Relaxed structures from a DFT study of MoOCl4 adsorbed on Mo(110) precovered with 23.2 B per nm²

They can include metastable forms and reference structures, such as a clean host or a free molecule. Learned potentials proposed many of the starting structures, and made any amorphous part.

A slab (B26Cl4Mo65O, net moment 1.4 μB), relaxed in rev-vdW-DF2 with the first 32 atoms held:
96
Lattice="10.9074 0 0 -3.6358 10.2836 0 0 0 27.5" pbc="T T F"
Mo 0 0 6
Mo 2.727 0 6
Mo 5.454 0 6
Mo 8.181 0 6
Mo -0.909 2.571 6
Mo 1.818 2.571 6
Mo 4.545 2.571 6
Mo 7.272 2.571 6
Mo -1.818 5.142 6
Mo 0.909 5.142 6
Mo 3.636 5.142 6
Mo 6.363 5.142 6
Mo -2.727 7.713 6
Mo 0 7.713 6
Mo 2.727 7.713 6
Mo 5.454 7.713 6
Mo 0.909 1.285 8.226
Mo 3.636 1.285 8.226
Mo 6.363 1.285 8.226
Mo 9.089 1.285 8.226
Mo 0 3.856 8.226
Mo 2.727 3.856 8.226
Mo 5.454 3.856 8.226
Mo 8.181 3.856 8.226
Mo -0.909 6.427 8.226
Mo 1.818 6.427 8.226
Mo 4.545 6.427 8.226
Mo 7.272 6.427 8.226
Mo -1.818 8.998 8.226
Mo 0.909 8.998 8.226
Mo 3.636 8.998 8.226
Mo 6.363 8.998 8.226
Mo 4.56 2.589 10.329
Mo 6.35 5.122 10.331
Mo -2.71 7.737 10.304
Mo -0.924 10.26 10.305
Mo 10.885 0.017 10.522
Mo 1.752 2.593 10.464
Mo 7.276 2.569 10.546
Mo -1.771 5.092 10.47
Mo 0.898 5.127 10.549
Mo 3.595 5.172 10.489
Mo 0.067 7.665 10.485
Mo 5.409 7.769 10.466
Mo 1.881 10.255 10.468
Mo 8.18 0.017 10.578
Mo 9.982 2.567 10.579
Mo 2.736 7.727 10.551
Mo 3.616 1.244 12.268
Mo 7.307 6.471 12.263
Mo -1.686 8.908 12.478
Mo 5.306 3.965 12.573
Mo 1.01 1.18 12.833
Mo 2.751 3.68 12.775
Mo -1.021 6.434 12.796
Mo 1.912 6.366 12.845
Mo 4.722 6.465 12.79
Mo 6.497 8.944 12.831
Mo 0.864 9.1 12.8
Mo 9.101 1.28 12.894
Mo 6.238 1.408 12.886
Mo -0.047 3.82 12.851
Mo 8.008 3.934 12.898
Mo 3.655 9.053 12.853
B 4.488 2.425 14.013
B 6.475 5.263 14.003
B 2.691 0.092 14.078
B 8.084 7.721 14.076
B 0.506 7.353 14.287
B -2.654 9.593 14.328
B 4.36 0.681 14.396
B 2.864 1.838 14.381
B 7.723 2.245 14.413
B 1.515 4.611 14.424
B 8.076 5.947 14.393
B 6.497 6.981 14.38
B 3.429 7.317 14.436
B 10.508 0.285 14.527
B 1.396 2.846 14.505
B 6.26 3.247 14.527
B -1.427 4.871 14.525
B 3.271 5.395 14.469
B 0.209 5.663 14.545
B 5.055 8.024 14.508
B 2.204 10.001 14.53
B 7.478 0.47 14.567
B -0.216 2.088 14.576
B 9.317 3.073 14.566
B 2.003 8.195 14.551
B 5.233 9.793 14.577
O 3.73 5.072 15.725
Cl 6.141 3.423 16.405
Mo 3.816 4.216 17.349
Cl 3.488 2.056 17.892
Cl 1.775 4.923 18.037
Cl 5.058 5.332 18.848

A slab (B26Cl4Mo65O, net moment 1.3 μB), relaxed in rev-vdW-DF2 with the first 32 atoms held:
96
Lattice="10.9074 0 0 -3.6358 10.2836 0 0 0 27.5" pbc="T T F"
Mo 0 0 6
Mo 2.727 0 6
Mo 5.454 0 6
Mo 8.181 0 6
Mo -0.909 2.571 6
Mo 1.818 2.571 6
Mo 4.545 2.571 6
Mo 7.272 2.571 6
Mo -1.818 5.142 6
Mo 0.909 5.142 6
Mo 3.636 5.142 6
Mo 6.363 5.142 6
Mo -2.727 7.713 6
Mo 0 7.713 6
Mo 2.727 7.713 6
Mo 5.454 7.713 6
Mo 0.909 1.285 8.226
Mo 3.636 1.285 8.226
Mo 6.363 1.285 8.226
Mo 9.089 1.285 8.226
Mo 0 3.856 8.226
Mo 2.727 3.856 8.226
Mo 5.454 3.856 8.226
Mo 8.181 3.856 8.226
Mo -0.909 6.427 8.226
Mo 1.818 6.427 8.226
Mo 4.545 6.427 8.226
Mo 7.272 6.427 8.226
Mo -1.818 8.998 8.226
Mo 0.909 8.998 8.226
Mo 3.636 8.998 8.226
Mo 6.363 8.998 8.226
Mo 4.557 2.591 10.314
Mo 6.34 5.133 10.319
Mo -2.708 7.725 10.318
Mo -0.925 10.263 10.315
Mo 10.886 0.012 10.518
Mo 1.744 2.596 10.459
Mo 7.285 2.561 10.52
Mo -1.773 5.097 10.47
Mo 3.575 5.18 10.484
Mo 0.065 7.666 10.485
Mo 5.395 7.767 10.479
Mo 1.887 10.25 10.462
Mo 8.184 0.013 10.598
Mo 9.984 2.563 10.586
Mo 0.896 5.131 10.562
Mo 2.743 7.725 10.577
Mo 3.63 1.278 12.27
Mo 7.25 6.438 12.291
Mo 5.304 3.969 12.49
Mo -1.685 8.905 12.491
Mo 1.013 1.195 12.826
Mo 6.263 1.39 12.796
Mo 2.754 3.687 12.77
Mo 8.046 3.93 12.81
Mo -1.049 6.438 12.814
Mo 6.517 8.979 12.77
Mo 0.86 9.127 12.759
Mo 9.072 1.284 12.944
Mo -0.044 3.821 12.868
Mo 1.891 6.344 12.88
Mo 4.693 6.453 12.866
Mo 3.627 8.999 12.996
B 4.552 2.456 14.038
B 2.699 0.117 14.06
B 6.472 5.155 14.08
B 8.074 7.699 14.066
B 6.292 3.266 14.318
B 0.48 7.363 14.265
B -2.658 9.604 14.329
B 4.363 0.72 14.416
B 2.885 1.861 14.386
B 8.07 5.918 14.39
B 6.493 6.934 14.417
B 1.959 8.201 14.423
B 10.517 0.293 14.529
B 7.66 2.292 14.528
B 1.399 2.84 14.513
B 1.513 4.601 14.452
B -1.44 4.853 14.52
B 3.29 5.301 14.475
B 0.206 5.652 14.531
B 5.151 8.053 14.469
B 2.189 10.055 14.509
B 7.47 0.499 14.578
B -0.22 2.095 14.567
B 9.3 3.079 14.569
B 5.256 9.807 14.557
B 3.404 7.269 14.69
O 3.795 4.762 15.653
Cl 3.596 7.35 16.607
Mo 4.659 5.07 17.249
Cl 5.503 2.985 17.556
Cl 6.489 6.227 17.873
Cl 3.151 5.004 18.912

A slab (B26Cl4Mo65O), relaxed in rev-vdW-DF2 with the first 32 atoms held:
96
Lattice="10.9074 0 0 -3.6358 10.2836 0 0 0 27.5" pbc="T T F"
Mo 0 0 6
Mo 2.727 0 6
Mo 5.454 0 6
Mo 8.181 0 6
Mo -0.909 2.571 6
Mo 1.818 2.571 6
Mo 4.545 2.571 6
Mo 7.272 2.571 6
Mo -1.818 5.142 6
Mo 0.909 5.142 6
Mo 3.636 5.142 6
Mo 6.363 5.142 6
Mo -2.727 7.713 6
Mo 0 7.713 6
Mo 2.727 7.713 6
Mo 5.454 7.713 6
Mo 0.909 1.285 8.226
Mo 3.636 1.285 8.226
Mo 6.363 1.285 8.226
Mo 9.089 1.285 8.226
Mo 0 3.856 8.226
Mo 2.727 3.856 8.226
Mo 5.454 3.856 8.226
Mo 8.181 3.856 8.226
Mo -0.909 6.427 8.226
Mo 1.818 6.427 8.226
Mo 4.545 6.427 8.226
Mo 7.272 6.427 8.226
Mo -1.818 8.998 8.226
Mo 0.909 8.998 8.226
Mo 3.636 8.998 8.226
Mo 6.363 8.998 8.226
Mo 4.559 2.584 10.309
Mo 6.346 5.121 10.301
Mo -2.716 7.741 10.312
Mo -0.922 10.266 10.313
Mo 10.888 0.014 10.531
Mo 1.749 2.607 10.464
Mo 7.288 2.555 10.517
Mo -1.763 5.088 10.473
Mo 3.58 5.181 10.467
Mo 0.063 7.673 10.492
Mo 5.397 7.771 10.494
Mo 1.89 10.243 10.479
Mo 8.187 0.007 10.603
Mo 9.986 2.565 10.579
Mo 0.896 5.135 10.557
Mo 2.738 7.728 10.572
Mo 7.274 6.423 12.239
Mo 3.618 1.267 12.263
Mo 5.331 3.948 12.444
Mo -1.704 8.908 12.494
Mo 0.999 1.198 12.812
Mo 2.783 3.707 12.774
Mo 1.892 6.327 12.808
Mo -1.034 6.448 12.819
Mo 4.719 6.432 12.832
Mo 0.857 9.109 12.801
Mo 9.096 1.323 12.878
Mo 6.256 1.393 12.851
Mo -0.024 3.829 12.885
Mo 8.033 3.937 12.858
Mo 6.492 8.918 12.942
Mo 3.668 9.028 12.992
B 8.094 7.654 14.034
B 2.686 0.119 14.083
B 4.552 2.485 14.05
B 6.429 5.124 14.156
B 8.08 5.897 14.328
B 6.513 6.913 14.297
B 0.502 7.349 14.281
B -2.631 9.654 14.338
B 4.366 0.722 14.385
B 2.888 1.875 14.374
B 6.227 3.308 14.405
B 3.35 7.238 14.416
B 10.513 0.324 14.537
B 7.664 2.303 14.534
B 1.417 2.854 14.507
B 1.538 4.625 14.471
B -1.427 4.844 14.493
B 0.208 5.655 14.535
B 1.978 8.197 14.537
B 5.24 9.904 14.517
B 2.188 10.038 14.522
B 7.472 0.535 14.595
B -0.207 2.105 14.579
B 9.297 3.062 14.571
B 3.245 5.407 14.586
B 5.078 7.968 14.698
O 3.979 4.827 15.591
Mo 5.463 4.172 16.494
Cl 5.057 7.992 16.541
Cl 5.267 2.054 17.225
Cl 7.525 4.792 17.162
Cl 4.529 5.006 18.452

A slab (B26Cl4Mo65O, net moment 1.4 μB), relaxed in rev-vdW-DF2 with the first 32 atoms held:
96
Lattice="10.9074 0 0 -3.6358 10.2836 0 0 0 27.5" pbc="T T F"
Mo 0 0 6
Mo 2.727 0 6
Mo 5.454 0 6
Mo 8.181 0 6
Mo -0.909 2.571 6
Mo 1.818 2.571 6
Mo 4.545 2.571 6
Mo 7.272 2.571 6
Mo -1.818 5.142 6
Mo 0.909 5.142 6
Mo 3.636 5.142 6
Mo 6.363 5.142 6
Mo -2.727 7.713 6
Mo 0 7.713 6
Mo 2.727 7.713 6
Mo 5.454 7.713 6
Mo 0.909 1.285 8.226
Mo 3.636 1.285 8.226
Mo 6.363 1.285 8.226
Mo 9.089 1.285 8.226
Mo 0 3.856 8.226
Mo 2.727 3.856 8.226
Mo 5.454 3.856 8.226
Mo 8.181 3.856 8.226
Mo -0.909 6.427 8.226
Mo 1.818 6.427 8.226
Mo 4.545 6.427 8.226
Mo 7.272 6.427 8.226
Mo -1.818 8.998 8.226
Mo 0.909 8.998 8.226
Mo 3.636 8.998 8.226
Mo 6.363 8.998 8.226
Mo 4.553 2.596 10.323
Mo 6.348 5.125 10.319
Mo -2.706 7.731 10.32
Mo -0.917 10.263 10.318
Mo 10.887 0.01 10.52
Mo 1.751 2.601 10.474
Mo 7.284 2.562 10.524
Mo -1.764 5.094 10.472
Mo 3.588 5.173 10.475
Mo 0.061 7.67 10.483
Mo 2.733 7.737 10.533
Mo 5.406 7.76 10.474
Mo 1.875 10.255 10.466
Mo 8.185 0.008 10.602
Mo 9.983 2.558 10.592
Mo 0.899 5.119 10.553
Mo 3.634 1.28 12.285
Mo 7.279 6.436 12.277
Mo 5.306 3.981 12.517
Mo -1.68 8.907 12.493
Mo 1.007 1.181 12.806
Mo 6.254 1.382 12.803
Mo 2.782 3.69 12.841
Mo 8.045 3.926 12.815
Mo -1.03 6.445 12.823
Mo 1.908 6.414 12.755
Mo 4.678 6.485 12.776
Mo 6.5 8.937 12.831
Mo 0.876 9.113 12.823
Mo -0.033 3.827 12.887
Mo 3.664 9.058 12.876
Mo 9.086 1.298 12.958
B 2.707 0.105 14.071
B 4.563 2.454 14.074
B 6.476 5.188 14.051
B 8.083 7.699 14.067
B 6.292 3.251 14.327
B 0.553 7.333 14.296
B -2.654 9.6 14.333
B 4.384 0.704 14.402
B 2.891 1.843 14.403
B 3.144 5.367 14.406
B 8.066 5.928 14.403
B 6.491 6.954 14.39
B 10.517 0.282 14.527
B 7.659 2.295 14.53
B 1.39 2.791 14.501
B 1.52 4.589 14.454
B -1.45 4.85 14.519
B 0.226 5.643 14.519
B 5.099 8.032 14.499
B 2.035 8.179 14.514
B 2.226 10.028 14.505
B 7.474 0.492 14.57
B -0.216 2.081 14.572
B 9.306 3.084 14.572
B 5.236 9.798 14.561
B 3.467 7.263 14.735
O 3.546 6.005 15.59
Cl 5.588 4.476 17.245
Cl 1.818 4.533 17.529
Mo 3.742 5.657 17.727
Cl 3.839 7.899 17.761
Cl 3.917 5.398 19.977
